Relaxed crystal structures

LaSiI (P-3m1), relaxed in r2SCAN:
{"group": "P-3m1", "cell": {"a": 4.241, "c": 12.206}, "sites": [["La", "2c", 0, 0, 0.3315], ["Si", "2d", "1/3", "2/3", 0.5056], ["I", "2d", "1/3", "2/3", 0.1523]]}

LaCI (C2/m), relaxed in r2SCAN:
{"group": "C2/m", "cell": {"a": 7.662, "b": 4.178, "c": 11.122, "beta": 93.34}, "sites": [["La", "4i", 0.1453, 0, 0.1351], ["C", "4i", 0.4263, 0, 0.0273], ["I", "4i", 0.8255, 0, 0.3312]]}

LaCBr (C2/m), relaxed in r2SCAN:
{"group": "C2/m", "cell": {"a": 7.469, "b": 4.095, "c": 10.342, "beta": 94.14}, "sites": [["La", "4i", 0.1453, 0, 0.1498], ["C", "4i", 0.4274, 0, 0.0325], ["Br", "4i", 0.8247, 0, 0.3363]]}

LaCBr (C2/m), relaxed in PBEsol:
{"group": "C2/m", "cell": {"a": 7.383, "b": 4.022, "c": 10.289, "beta": 94.18}, "sites": [["La", "4i", 0.1428, 0, 0.1493], ["C", "4i", 0.4258, 0, 0.0322], ["Br", "4i", 0.8245, 0, 0.335]]}

LaCF (C2/m), relaxed in r2SCAN:
{"group": "C2/m", "cell": {"a": 7.172, "b": 4.002, "c": 6.983, "beta": 96.68}, "sites": [["La", "4i", 0.1508, 0, 0.2327], ["C", "4i", 0.4299, 0, 0.0545], ["F", "4i", 0.8176, 0, 0.3963]]}

LaCCl (C2/m), relaxed in r2SCAN:
{"group": "C2/m", "cell": {"a": 7.349, "b": 4.057, "c": 9.917, "beta": 100.55}, "sites": [["La", "4i", 0.4118, 0, 0.1614], ["C", "4i", 0.0845, 0, 0.0368], ["Cl", "4i", 0.7975, 0, 0.3391]]}

LaCoC (P42/mmc), relaxed in r2SCAN:
{"group": "P4_2/mmc", "cell": {"a": 3.7, "c": 7.703}, "sites": [["La", "2e", 0, 0, 0.25], ["Co", "2b", 0.5, 0.5, 0], ["C", "2c", 0, 0.5, 0]]}

LaNiP (P63/mmc), relaxed in r2SCAN:
{"group": "P6_3/mmc", "cell": {"a": 4.014, "c": 8.229}, "sites": [["La", "2a", 0, 0, 0], ["Ni", "2c", "1/3", "2/3", 0.25], ["P", "2d", "1/3", "2/3", 0.75]]}
